Relaxed structures from a DFT study of Be on Zn's site at the I2 stacking fault on (0001) in ZnO (P63mc)

They can include metastable forms and reference structures, such as a clean host or a free molecule. Learned potentials proposed many of the starting structures, and made any amorphous part.

A guest at one site (BeO120Zn119), relaxed in r2SCAN:
240
Lattice="9.7068 -5.6042 0 0 11.2085 0 -1.6178 -0.934 26.0828" pbc="T T T"
Zn 4.856 -2.8 0.007
Zn 8.092 -2.805 0.007
Zn 0.003 0.001 0.01
Zn 6.471 0 0.01
Zn 8.088 2.799 0.007
Zn 0.004 5.603 0.006
Zn 3.237 5.602 0.01
Zn 6.47 5.603 0.007
Zn 1.618 8.409 0.007
O 4.856 -2.796 1.987
O 8.094 -2.808 1.988
O 0.005 0.002 1.992
O 3.236 -0.003 1.966
O 6.467 0.002 1.992
O 1.616 2.803 1.966
O 4.856 2.803 1.967
O 8.085 2.797 1.988
O 0.007 5.602 1.987
O 3.236 5.598 1.992
O 6.465 5.602 1.988
O 1.616 8.412 1.987
Zn 6.472 -3.737 2.616
Zn 1.629 -0.927 2.627
Zn 4.844 -0.927 2.627
Zn 8.09 -0.935 2.607
Zn 0.012 1.873 2.628
Zn 3.236 1.867 2.587
Zn 6.46 1.873 2.628
Zn 1.619 4.657 2.627
Zn 4.853 4.657 2.628
Zn 8.089 4.669 2.607
Zn 0.001 7.472 2.616
Zn 3.236 7.472 2.607
O 3.236 1.868 4.548
O 6.471 -3.736 4.598
O 1.642 -0.917 4.61
O 4.829 -0.917 4.61
O 8.089 -0.935 4.586
O 0.027 1.88 4.61
O 6.445 1.88 4.61
O 1.621 4.64 4.61
O 4.851 4.64 4.61
O 8.089 4.67 4.586
O 0 7.472 4.598
O 3.236 7.472 4.586
Zn 4.85 -2.793 5.218
Zn 8.099 -2.804 5.219
Zn 0 0 5.209
Zn 6.471 0 5.209
Zn 8.08 2.8 5.218
Zn 0.006 5.596 5.219
Zn 3.236 5.604 5.209
Zn 6.465 5.596 5.218
Zn 1.621 8.415 5.219
Zn 3.236 0.049 5.28
Zn 1.661 2.777 5.28
Zn 4.811 2.777 5.28
O 4.847 -2.755 7.196
O 8.132 -2.822 7.196
O -0.008 -0.005 7.181
O 6.478 -0.005 7.181
O 8.045 2.782 7.196
O 0.038 5.575 7.196
O 3.235 5.613 7.181
O 6.432 5.575 7.196
O 1.622 8.454 7.196
O 3.235 0.252 7.27
O 1.836 2.676 7.27
O 4.635 2.675 7.27
Zn 6.47 -3.737 7.799
Zn 1.654 -0.864 7.804
Zn 4.816 -0.864 7.804
Zn 8.096 -0.939 7.811
Zn 0.079 1.864 7.804
Be 3.235 1.868 7.828
Zn 6.392 1.864 7.803
Zn 1.66 4.603 7.804
Zn 4.81 4.603 7.804
Zn 8.081 4.665 7.811
Zn -0.001 7.472 7.799
Zn 3.235 7.481 7.811
O 3.235 1.867 9.52
O 6.47 -3.737 9.774
O 1.618 -0.923 9.776
O 4.851 -0.923 9.776
O 8.094 -0.938 9.784
O 0.01 1.863 9.776
O 6.46 1.862 9.775
O 1.627 4.663 9.776
O 4.843 4.662 9.776
O 8.082 4.666 9.784
O -0.001 7.472 9.775
O 3.235 7.479 9.784
Zn 3.235 0.052 10.344
Zn 1.662 2.775 10.344
Zn 4.808 2.775 10.343
Zn 4.856 -2.79 10.403
Zn 8.097 -2.812 10.403
Zn -0.007 -0.004 10.411
Zn 6.477 -0.004 10.411
Zn 8.079 2.793 10.403
Zn 0.012 5.6 10.403
Zn 3.235 5.611 10.411
Zn 6.458 5.6 10.403
Zn 1.614 8.418 10.403
O 3.234 0.022 12.334
O 1.636 2.79 12.334
O 4.833 2.79 12.333
O 4.854 -2.794 12.387
O 8.095 -2.809 12.387
O -0.007 -0.004 12.392
O 6.476 -0.004 12.391
O 8.081 2.795 12.387
O 0.008 5.6 12.387
O 3.235 5.61 12.392
O 6.461 5.6 12.386
O 1.615 8.415 12.387
Zn 8.08 -4.677 13.022
Zn 6.479 -1.872 13.022
Zn 3.235 -1.845 12.996
Zn 1.616 0.933 13.004
Zn 4.853 0.933 13.004
Zn 8.096 0.927 13.022
Zn 0.02 3.723 12.996
Zn 3.235 3.736 13.004
Zn 6.449 3.723 12.996
Zn 1.618 6.547 13.022
Zn 4.851 6.547 13.022
Zn -0.01 9.336 13.022
O 8.086 -4.674 15.006
O 3.235 -1.858 14.985
O 6.475 -1.87 15.006
O 1.619 0.934 14.988
O 4.851 0.934 14.988
O 8.091 0.93 15.005
O 0.009 3.73 14.985
O 3.235 3.733 14.988
O 6.462 3.73 14.985
O 1.619 6.541 15.006
O 4.852 6.541 15.005
O -0.004 9.339 15.006
Zn 6.471 -3.737 15.64
Zn 1.616 -0.933 15.629
Zn 4.855 -0.933 15.629
Zn 8.099 -0.941 15.63
Zn 0 1.864 15.629
Zn 3.235 1.867 15.628
Zn 6.47 1.865 15.629
Zn 1.62 4.67 15.629
Zn 4.851 4.67 15.629
Zn 8.078 4.663 15.63
Zn 0 7.471 15.64
Zn 3.236 7.484 15.63
O 6.471 -3.737 17.618
O 1.618 -0.934 17.609
O 4.854 -0.934 17.609
O 8.093 -0.937 17.61
O 0.001 1.867 17.609
O 3.236 1.867 17.608
O 6.471 1.866 17.609
O 1.619 4.669 17.609
O 4.853 4.669 17.609
O 8.086 4.667 17.61
O 0 7.471 17.618
O 3.236 7.475 17.61
Zn 8.09 -4.673 18.245
Zn 3.236 -1.867 18.246
Zn 6.473 -1.867 18.244
Zn 1.619 0.934 18.244
Zn 4.854 0.934 18.245
Zn 8.088 0.931 18.245
Zn 0.003 3.734 18.246
Zn 3.236 3.735 18.245
Zn 6.469 3.734 18.246
Zn 1.62 6.537 18.244
Zn 4.852 6.537 18.245
Zn -0.001 9.341 18.245
O 8.09 -4.671 20.225
O 3.238 -1.869 20.225
O 6.473 -1.868 20.224
O 1.62 0.934 20.224
O 4.855 0.933 20.224
O 8.09 0.933 20.225
O 0.002 3.736 20.225
O 3.237 3.736 20.224
O 6.471 3.735 20.225
O 1.62 6.538 20.224
O 4.854 6.537 20.225
O 0.001 9.34 20.225
Zn 6.472 -3.736 20.858
Zn 1.619 -0.935 20.857
Zn 4.856 -0.935 20.858
Zn 8.09 -0.935 20.86
Zn 0.001 1.867 20.858
Zn 3.238 1.868 20.858
Zn 6.473 1.867 20.861
Zn 1.62 4.671 20.858
Zn 4.855 4.67 20.861
Zn 8.089 4.669 20.858
Zn 0.002 7.471 20.858
Zn 3.237 7.471 20.86
O 6.471 -3.735 22.839
O 1.619 -0.936 22.837
O 4.857 -0.935 22.838
O 8.089 -0.934 22.84
O 0 1.868 22.837
O 3.239 1.868 22.837
O 6.474 1.869 22.84
O 1.62 4.671 22.838
O 4.857 4.67 22.84
O 8.089 4.669 22.837
O 0.002 7.47 22.839
O 3.237 7.47 22.84
Zn 8.089 -4.672 23.47
Zn 3.239 -1.869 23.47
Zn 6.472 -1.869 23.478
Zn 1.619 0.933 23.466
Zn 4.856 0.932 23.47
Zn 8.091 0.933 23.476
Zn 0.002 3.737 23.47
Zn 3.237 3.737 23.471
Zn 6.473 3.736 23.479
Zn 1.619 6.537 23.478
Zn 4.855 6.538 23.476
Zn 0 9.339 23.47
O 8.088 -4.673 25.449
O 3.24 -1.869 25.449
O 1.619 0.934 25.445
O 4.857 0.931 25.449
O 0.003 3.739 25.449
O 3.236 3.739 25.449
O -0.002 9.339 25.449
O 6.473 -1.869 25.459
O 8.09 0.934 25.456
O 6.472 3.736 25.459
O 1.619 6.538 25.459
O 4.855 6.538 25.456
Zn 1.619 -0.936 26.074
Zn 0 1.868 26.074
Zn 3.238 1.868 26.074

A guest at one site (BeO120Zn119), relaxed in r2SCAN:
240
Lattice="9.7068 -5.6042 0 0 11.2085 0 -1.6178 -0.934 26.0828" pbc="T T T"
O 3.235 0.02 1.904
O 1.635 2.792 1.904
O 4.836 2.792 1.904
O 4.852 -2.799 1.953
O 8.091 -2.803 1.953
O 0 0 1.955
O 6.47 0 1.955
O 8.085 2.801 1.953
O 0.002 5.602 1.952
O 3.235 5.604 1.955
O 6.468 5.602 1.953
O 1.618 8.41 1.953
Zn 6.471 -3.736 2.581
Zn 1.629 -0.926 2.567
Zn 4.841 -0.926 2.567
Zn 8.088 -0.934 2.582
Zn 0.012 1.874 2.567
Zn 3.235 1.868 2.59
Zn 6.458 1.874 2.566
Zn 1.618 4.656 2.566
Zn 4.852 4.656 2.567
Zn 8.088 4.67 2.583
Zn -0.001 7.472 2.581
Zn 3.235 7.473 2.582
O 1.622 -0.93 4.548
O 4.848 -0.93 4.548
O 0.005 1.871 4.548
O 6.465 1.871 4.548
O 1.618 4.665 4.548
O 4.853 4.664 4.548
O 6.471 -3.736 4.56
O 8.089 -0.934 4.561
O 3.235 1.868 4.56
O 8.089 4.671 4.561
O 0 7.473 4.56
O 3.235 7.472 4.561
Zn 4.853 -2.798 5.188
Zn 8.092 -2.804 5.187
Zn 0.002 0.002 5.183
Zn 3.235 -0.001 5.196
Zn 6.468 0.002 5.184
Zn 1.617 2.803 5.196
Zn 4.854 2.803 5.196
Zn 8.085 2.8 5.187
Zn 0.003 5.603 5.187
Zn 3.235 5.601 5.184
Zn 6.467 5.603 5.188
Zn 1.617 8.41 5.187
O 4.853 -2.801 7.168
O 8.09 -2.803 7.167
O 0 0.001 7.165
O 3.236 0.001 7.173
O 6.47 0.001 7.165
O 1.618 2.802 7.173
O 4.853 2.802 7.173
O 8.087 2.801 7.168
O 0.001 5.604 7.168
O 3.235 5.603 7.165
O 6.469 5.604 7.168
O 1.617 8.408 7.168
Zn 6.471 -3.736 7.8
Zn 1.616 -0.934 7.803
Zn 4.855 -0.934 7.804
Zn 8.088 -0.934 7.799
Zn -0.001 1.867 7.803
Zn 3.236 1.868 7.807
Zn 6.471 1.867 7.805
Zn 1.618 4.672 7.804
Zn 4.852 4.672 7.805
Zn 8.088 4.67 7.798
Zn -0.001 7.473 7.8
Zn 3.235 7.472 7.799
O 6.472 -3.737 9.781
O 1.617 -0.934 9.782
O 4.855 -0.935 9.783
O 8.089 -0.934 9.78
O -0.001 1.868 9.782
O 3.236 1.869 9.785
O 6.47 1.867 9.784
O 1.618 4.672 9.783
O 4.852 4.67 9.784
O 8.088 4.67 9.779
O -0.001 7.474 9.781
O 3.236 7.473 9.78
Zn 4.854 -2.803 10.418
Zn 8.088 -2.801 10.417
Zn -0.001 -0.001 10.415
Zn 3.236 -0.001 10.416
Zn 6.473 -0.001 10.419
Zn 1.617 2.803 10.416
Zn 4.854 2.803 10.42
Zn 8.088 2.803 10.418
Zn -0.001 5.606 10.418
Zn 3.235 5.606 10.419
Zn 6.471 5.604 10.418
Zn 1.618 8.406 10.417
O 4.856 -2.803 12.402
O 8.088 -2.802 12.402
O -0.001 -0.001 12.399
O 3.236 -0.001 12.4
O 6.473 -0.002 12.404
O 1.617 2.804 12.4
O 4.853 2.802 12.405
O 8.086 2.802 12.402
O 0 5.607 12.402
O 3.235 5.607 12.404
O 6.469 5.603 12.402
O 1.618 8.406 12.402
Zn 8.088 -4.671 13.036
Zn 3.237 -1.869 13.036
Zn 6.471 -1.869 13.044
Zn 1.617 0.934 13.031
Zn 4.854 0.933 13.037
Zn 8.089 0.935 13.042
Zn 0 3.738 13.036
Zn 3.235 3.738 13.037
Zn 6.471 3.736 13.045
Zn 1.617 6.539 13.044
Zn 4.854 6.538 13.042
Zn -0.002 9.34 13.036
O 8.087 -4.673 15.02
O 3.239 -1.869 15.02
O 6.471 -1.868 15.031
O 1.617 0.934 15.015
O 4.855 0.931 15.021
O 8.089 0.934 15.027
O 0.001 3.739 15.02
O 3.234 3.739 15.021
O 6.471 3.736 15.031
O 1.617 6.539 15.031
O 4.853 6.538 15.027
O -0.004 9.34 15.02
Zn 1.618 -0.936 15.646
Zn -0.002 1.869 15.646
Zn 3.237 1.869 15.646
Zn 6.473 -3.739 15.662
Zn 4.851 -0.933 15.665
Zn 8.092 -0.934 15.662
Zn 6.469 1.866 15.662
Zn 1.617 4.669 15.665
Zn 4.85 4.67 15.662
Zn 8.09 4.671 15.665
Zn -0.002 7.476 15.662
Zn 3.236 7.475 15.662
O 6.475 -3.741 17.643
O 1.617 -0.937 17.621
O 4.848 -0.932 17.647
O 8.095 -0.935 17.643
O -0.003 1.87 17.621
O 3.237 1.869 17.621
O 6.466 1.863 17.643
O 1.617 4.665 17.647
O 4.846 4.669 17.643
O 8.093 4.673 17.647
O -0.003 7.479 17.643
O 3.237 7.479 17.643
Zn 1.617 0.934 18.242
Zn 8.1 -4.665 18.283
Zn 3.225 -1.861 18.283
Zn 6.471 -1.868 18.263
Zn 4.841 0.939 18.282
Zn 8.088 0.934 18.271
Zn 0 3.724 18.283
Zn 3.234 3.724 18.283
Zn 6.47 3.736 18.263
Zn 1.617 6.539 18.263
Zn 4.853 6.538 18.271
Zn 0.01 9.348 18.283
O 6.47 -1.868 20.242
O 1.617 0.934 20.203
O 6.471 3.737 20.242
O 1.617 6.539 20.242
O 8.115 -4.657 20.265
O 3.211 -1.851 20.265
O 4.826 0.947 20.265
O 8.088 0.934 20.253
O 0.002 3.707 20.265
O 3.232 3.707 20.265
O 4.853 6.538 20.253
O 0.024 9.358 20.265
Zn 6.48 -3.738 20.874
Zn 1.617 -0.884 20.936
Zn 4.853 -0.933 20.864
Zn 8.095 -0.941 20.874
Zn 0.042 1.844 20.936
Zn 3.192 1.844 20.936
Zn 6.461 1.866 20.874
Zn 1.617 4.67 20.864
Zn 4.846 4.663 20.874
Zn 8.089 4.671 20.864
Zn 0.002 7.482 20.874
Zn 3.232 7.482 20.874
O 4.859 -0.937 22.837
O 1.617 4.678 22.837
O 8.081 4.667 22.837
O 6.515 -3.756 22.851
O 8.127 -0.962 22.851
O 1.617 -0.681 22.925
O 0.218 1.742 22.925
O 3.016 1.742 22.925
O 6.426 1.849 22.851
O 4.813 4.642 22.851
O 0.004 7.521 22.851
O 3.23 7.521 22.851
Zn 8.168 -4.673 23.46
Zn 6.478 -1.872 23.465
Zn 3.197 -1.797 23.46
Be 1.617 0.934 23.483
Zn 4.773 0.932 23.46
Zn 8.088 0.934 23.455
Zn 0.042 3.669 23.46
Zn 3.192 3.668 23.46
Zn 6.463 3.732 23.465
Zn 1.617 6.547 23.465
Zn 4.853 6.538 23.455
Zn 0.036 9.412 23.46
O 1.617 0.934 25.176
O 8.1 -4.673 25.433
O 3.232 -1.857 25.433
O 6.475 -1.87 25.438
O 4.842 0.932 25.433
O 8.089 0.934 25.431
O 0.008 3.728 25.433
O 3.227 3.728 25.433
O 6.467 3.734 25.438
O 1.617 6.543 25.438
O 4.853 6.538 25.43
O 0.003 9.352 25.433
Zn 1.617 -0.88 26.002
Zn 0.046 1.842 26.002
Zn 3.188 1.842 26.002
Zn 3.237 -3.725 26.056
Zn 6.479 -3.743 26.056
Zn 4.858 -0.937 26.062
Zn 6.462 1.862 26.056
Zn -1.608 4.667 26.056
Zn 1.617 4.676 26.062
Zn 4.843 4.667 26.056
Zn 8.083 4.668 26.062
Zn -0.002 7.483 26.056

A guest at one site (BeO120Zn119), relaxed in r2SCAN:
240
Lattice="9.7068 -5.6042 0 0 11.2085 0 -1.6178 -0.934 26.0828" pbc="T T T"
Be 0 0 0.007
O 0 0 1.7
O 4.85 -2.8 1.961
O 8.092 -2.813 1.956
O 3.225 0.003 1.956
O 6.472 0 1.954
O 1.615 2.791 1.956
O 4.858 2.805 1.961
O 8.097 2.81 1.956
O 0 5.6 1.961
O 3.236 5.604 1.954
O 6.483 5.607 1.956
O 1.61 8.415 1.956
Zn 1.572 -0.907 2.525
Zn 0 1.814 2.525
Zn 8.136 4.697 2.525
Zn 6.467 -3.733 2.586
Zn 4.845 -0.927 2.58
Zn 8.088 -0.945 2.58
Zn 3.241 1.871 2.586
Zn 6.482 1.872 2.58
Zn 1.62 4.659 2.58
Zn 4.862 4.677 2.58
Zn 0 7.467 2.586
Zn 3.226 7.476 2.58
O 1.601 -0.924 4.511
O 0 1.848 4.511
O 8.107 4.68 4.511
O 6.472 -3.736 4.561
O 4.851 -0.933 4.559
O 8.09 -0.937 4.559
O 3.236 1.868 4.561
O 6.474 1.87 4.559
O 1.618 4.667 4.559
O 4.857 4.672 4.559
O 0 7.473 4.561
O 3.234 7.475 4.559
Zn 4.854 -2.802 5.189
Zn 8.101 -2.81 5.173
Zn 0 0 5.196
Zn 3.223 -0.006 5.173
Zn 6.472 0 5.188
Zn 1.606 2.794 5.173
Zn 4.854 2.802 5.189
Zn 8.091 2.817 5.173
Zn 0 5.605 5.189
Zn 3.236 5.605 5.188
Zn 6.485 5.598 5.173
Zn 1.617 8.421 5.173
O 4.854 -2.802 7.168
O 8.094 -2.805 7.155
O 0 0 7.166
O 3.23 -0.002 7.155
O 6.471 0 7.167
O 1.613 2.799 7.155
O 4.853 2.802 7.168
O 8.09 2.808 7.155
O 0 5.605 7.168
O 3.236 5.605 7.167
O 6.477 5.602 7.155
O 1.618 8.413 7.155
Zn 6.474 -3.737 7.79
Zn 1.619 -0.934 7.803
Zn 4.85 -0.931 7.794
Zn 8.089 -0.937 7.794
Zn 0 1.869 7.803
Zn 3.233 1.867 7.79
Zn 6.475 1.87 7.794
Zn 1.618 4.667 7.794
Zn 4.857 4.673 7.794
Zn 8.088 4.67 7.802
Zn 0 7.476 7.79
Zn 3.232 7.474 7.794
O 6.473 -3.736 9.771
O 1.618 -0.934 9.779
O 4.852 -0.933 9.774
O 8.089 -0.935 9.774
O 0 1.868 9.779
O 3.234 1.868 9.771
O 6.473 1.869 9.774
O 1.618 4.669 9.774
O 4.855 4.671 9.774
O 8.09 4.671 9.779
O 0 7.474 9.771
O 3.235 7.473 9.774
Zn 4.854 -2.802 10.407
Zn 8.088 -2.801 10.412
Zn 0 0 10.415
Zn 3.236 0.001 10.412
Zn 6.471 0.001 10.408
Zn 1.619 2.803 10.412
Zn 4.853 2.802 10.407
Zn 8.09 2.801 10.411
Zn 0 5.605 10.407
Zn 3.236 5.604 10.408
Zn 6.471 5.606 10.411
Zn 1.618 8.405 10.412
O 4.854 -2.801 12.392
O 8.088 -2.801 12.396
O 0 0 12.398
O 3.235 0 12.396
O 6.47 0.001 12.394
O 1.617 2.803 12.396
O 4.852 2.802 12.392
O 8.089 2.802 12.395
O 0.001 5.605 12.392
O 3.236 5.603 12.394
O 6.471 5.605 12.395
O 1.619 8.406 12.396
Zn 8.088 -4.669 13.032
Zn 3.237 -1.869 13.032
Zn 6.47 -1.866 13.032
Zn 1.619 0.935 13.033
Zn 4.853 0.935 13.032
Zn 8.089 0.933 13.03
Zn 0 3.738 13.032
Zn 3.236 3.736 13.032
Zn 6.47 3.736 13.029
Zn 1.619 6.537 13.032
Zn 4.852 6.539 13.03
Zn 0.001 9.34 13.032
O 8.089 -4.668 15.016
O 3.237 -1.869 15.017
O 6.471 -1.866 15.017
O 1.619 0.935 15.017
O 4.852 0.934 15.017
O 8.089 0.932 15.015
O -0.001 3.738 15.017
O 3.234 3.735 15.017
O 6.47 3.735 15.014
O 1.619 6.537 15.017
O 4.852 6.539 15.015
O 0.001 9.339 15.016
Zn 6.469 -3.735 15.649
Zn 1.619 -0.933 15.649
Zn 0.001 1.869 15.649
Zn 6.472 1.867 15.648
Zn 4.852 4.671 15.648
Zn 8.089 4.67 15.644
Zn 0 7.47 15.649
Zn 4.853 -0.934 15.654
Zn 8.089 -0.934 15.657
Zn 3.236 1.868 15.657
Zn 1.618 4.67 15.654
Zn 3.235 7.472 15.657
O 6.467 -3.736 17.628
O 1.62 -0.932 17.628
O 4.853 -0.934 17.635
O 8.089 -0.934 17.638
O 0.003 1.869 17.628
O 3.236 1.868 17.638
O 6.472 1.865 17.627
O 1.618 4.67 17.635
O 4.851 4.673 17.627
O 8.089 4.67 17.623
O -0.001 7.469 17.628
O 3.235 7.472 17.638
Zn 8.089 -4.669 18.252
Zn 3.234 -1.866 18.268
Zn 6.47 -1.871 18.268
Zn 1.616 0.933 18.272
Zn 4.856 0.934 18.268
Zn 8.089 0.936 18.272
Zn 0.001 3.733 18.268
Zn 3.237 3.738 18.268
Zn 6.469 3.735 18.252
Zn 1.615 6.538 18.268
Zn 4.855 6.537 18.272
Zn 0.001 9.339 18.252
O 8.089 -4.668 20.228
O 3.231 -1.863 20.249
O 6.469 -1.875 20.249
O 4.86 0.936 20.249
O 0.002 3.73 20.249
O 3.24 3.741 20.249
O 6.469 3.735 20.228
O 1.612 6.54 20.249
O 0.003 9.339 20.228
O 1.613 0.931 20.253
O 8.089 0.939 20.253
O 4.858 6.536 20.253
Zn 8.089 4.67 20.849
Zn 6.482 -3.744 20.889
Zn 1.606 -0.939 20.889
Zn 4.854 -0.934 20.878
Zn 8.089 -0.935 20.869
Zn -0.01 1.861 20.889
Zn 3.236 1.868 20.869
Zn 6.473 1.881 20.889
Zn 1.618 4.67 20.878
Zn 4.865 4.665 20.889
Zn -0.001 7.485 20.889
Zn 3.235 7.472 20.869
O 8.089 -0.934 22.848
O 3.236 1.868 22.848
O 8.089 4.67 22.81
O 3.236 7.472 22.848
O 6.496 -3.753 22.871
O 1.591 -0.947 22.871
O 4.854 -0.934 22.86
O -0.024 1.851 22.871
O 6.474 1.898 22.871
O 1.618 4.67 22.86
O 4.881 4.658 22.871
O -0.002 7.502 22.871
Zn 8.089 -4.72 23.542
Zn 3.226 -1.866 23.48
Zn 6.475 -1.877 23.48
Zn 1.618 0.934 23.471
Zn 4.86 0.941 23.48
Zn 8.089 0.934 23.471
Zn -0.003 3.727 23.48
Zn 3.245 3.738 23.48
Zn 6.514 3.761 23.542
Zn 1.612 6.546 23.48
Zn 4.854 6.538 23.471
Zn -0.043 9.365 23.542
O 1.625 0.938 25.443
O 8.089 0.926 25.443
O 4.847 6.542 25.443
O 8.089 -4.923 25.532
O 6.477 -1.916 25.457
O 3.192 -1.848 25.457
O 4.893 0.962 25.458
O -0.005 3.688 25.457
O 3.28 3.756 25.458
O 6.69 3.862 25.532
O 1.579 6.567 25.458
O -0.218 9.467 25.532
Zn 6.509 -3.807 26.067
Zn 3.229 -3.732 26.071
Zn 1.539 -0.931 26.067
Zn 4.854 -0.934 26.061
Zn -0.037 1.798 26.067
Zn 3.243 1.872 26.071
Zn 6.514 1.936 26.067
Zn -1.617 4.662 26.071
Zn 1.618 4.67 26.061
Zn 4.934 4.673 26.067
Zn -0.042 7.54 26.067
